Relaxed structures: AlAs/In0.125Al0.75Ga0.125As on GaAs(110)

Each layer is strained to the substrate's lattice, and an alloy is one quasirandom cell.

Bulk In0.125Al0.75Ga0.125As, strained in its (110) plane (12 Al, 16 As, 2 Ga and 2 In atoms), relaxed in r2SCAN+rVV10:
32
Lattice="7.9917 0 0 0 11.302 0 0 0 8.1398" pbc="T T T"
As 2.001 4.231 1.018
Ga 0.017 5.68 1.031
Al 3.979 5.683 1.029
As 2.094 9.772 1.024
As 5.898 9.796 1.018
In 0.013 11.293 1.039
Al 3.98 11.286 1.033
As 5.99 4.314 1.114
As 3.995 1.404 3.051
Al 2.014 2.854 3.067
Al 5.977 2.855 3.066
As 0.011 7.08 3.056
As 3.983 7.055 3.064
Al 2.011 8.462 3.065
Al 5.979 8.462 3.067
As 7.991 1.491 3.155
As 5.987 4.341 4.985
As 2.012 4.255 5.086
Al 0.021 5.682 5.076
Al 3.981 5.683 5.076
As 1.998 9.855 5.075
As 5.994 9.88 5.089
Al 0.016 11.282 5.069
Al 3.981 11.286 5.071
As 0.089 1.404 7.025
As 3.902 1.319 7.124
Ga 2.014 2.856 7.108
In 5.972 2.868 7.107
As 3.997 7.034 7.112
As 0 7.058 7.121
Al 2.012 8.455 7.106
Al 5.981 8.46 7.109

A superlattice of the two layers (56 Al, 64 As, 4 Ga and 4 In atoms), relaxed in r2SCAN:
128
Lattice="7.9917 0 0 0 11.302 0 0 0 32.3332" pbc="T T T"
As 2 4.24 0.977
Al 0.019 5.685 0.996
Al 3.98 5.686 1.003
As 1.999 9.85 1.008
As 5.995 9.884 0.98
Al 0.018 11.277 1.02
Al 3.98 11.279 0.997
As 5.995 4.328 1.111
As 0.001 1.416 3.002
As 3.998 1.412 2.991
Al 2 2.832 2.991
Al 5.994 2.834 3.036
As 0.008 7.075 3.017
As 3.991 7.075 3.021
Al 2 8.483 3.032
Al 5.995 8.484 2.999
Al -0.001 0.013 5.013
Al 3.999 0.014 5.012
As 2 4.238 5.005
As 5.995 4.239 5.039
Al 0.001 5.655 5.017
Al 3.997 5.655 5.017
As 1.999 9.905 5.025
As 5.995 9.895 5.008
As 0.001 1.421 7.016
As 3.998 1.418 7.025
Al 2 2.835 7.019
Al 5.994 2.834 7.039
As 0.002 7.067 7.024
As 3.996 7.068 7.02
Al 2 8.486 7.025
Al 5.995 8.484 7.018
Al 0.002 0.006 9.013
Al 3.997 0.007 9.033
As 2 4.243 9.03
As 5.994 4.246 9.039
Al 0.002 5.661 9.037
Al 3.996 5.663 9.03
As 1.999 9.893 9.031
As 5.996 9.893 9.028
As 0.001 1.411 11.014
As 3.997 1.409 11.048
Al 1.999 2.828 11.036
Al 5.995 2.828 11.036
As 0.002 7.072 11.047
As 3.997 7.082 11.029
Al 1.997 8.49 11.042
Al 5.997 8.491 11.042
Al 0.001 0.004 13.017
As 2.005 4.25 13.035
As 5.989 4.254 13.025
Al 3.996 5.661 13.022
Al 3.997 0.004 13.063
Al 0.002 5.659 13.054
As 1.998 9.887 13.059
As 5.995 9.886 13.064
As 0.001 1.5 14.939
Al 5.978 2.858 15.031
As 3.996 7.024 15.049
As 3.997 1.415 15.076
Al 2.015 2.859 15.052
As 0.001 7.057 15.073
Al 2.014 8.452 15.053
Al 5.979 8.451 15.061
Al 3.999 0.01 17.094
In 7.99 0.019 17.072
As 2.001 4.224 17.098
As 5.991 4.223 17.063
Ga -0.001 5.647 17.092
Al 3.996 5.646 17.083
As 2.095 9.812 17.075
As 5.897 9.801 17.094
As 3.995 1.402 19.123
Al 2.013 2.848 19.138
Al 5.978 2.848 19.092
As 3.989 7.042 19.104
As 0.006 7.068 19.102
Al 2.011 8.457 19.097
Al 5.979 8.456 19.131
As 7.99 1.484 19.217
As 5.986 4.34 21.012
As 2.01 4.254 21.148
Al 0.019 5.68 21.128
Al 3.98 5.682 21.127
As 1.997 9.836 21.121
Al 0.016 11.27 21.127
Al 3.978 11.272 21.129
As 5.993 9.87 21.15
As 0.086 1.392 23.087
In 5.968 2.862 23.141
As 3.898 1.312 23.174
Ga 2.009 2.849 23.163
As 3.996 7.026 23.168
As 7.989 7.051 23.174
Al 2.009 8.447 23.159
Al 5.979 8.454 23.167
As 1.998 4.225 25.212
Ga 0.014 5.673 25.22
Al 3.978 5.673 25.225
As 2.092 9.766 25.216
As 5.895 9.79 25.214
Al 3.978 11.281 25.223
As 5.989 4.302 25.299
In 0.01 11.291 25.255
As 3.994 1.405 27.233
As 0.009 7.072 27.241
Al 2.012 2.853 27.261
Al 5.975 2.856 27.264
As 3.981 7.036 27.265
Al 2.01 8.451 27.254
Al 5.975 8.45 27.256
As 7.989 1.493 27.377
As 5.988 4.327 29.2
Al 3.98 11.282 29.244
As 2.004 4.243 29.286
Al 0.018 5.677 29.259
Al 3.979 5.679 29.292
As 1.996 9.856 29.254
As 5.993 9.88 29.262
Al 0.013 11.282 29.293
As 0.092 1.316 31.327
As 3.905 1.315 31.289
Ga 1.998 2.823 31.296
In 5.995 2.834 31.319
As 0 7.063 31.291
As 3.997 7.073 31.309
Al 1.996 8.482 31.298
Al 5.996 8.487 31.291
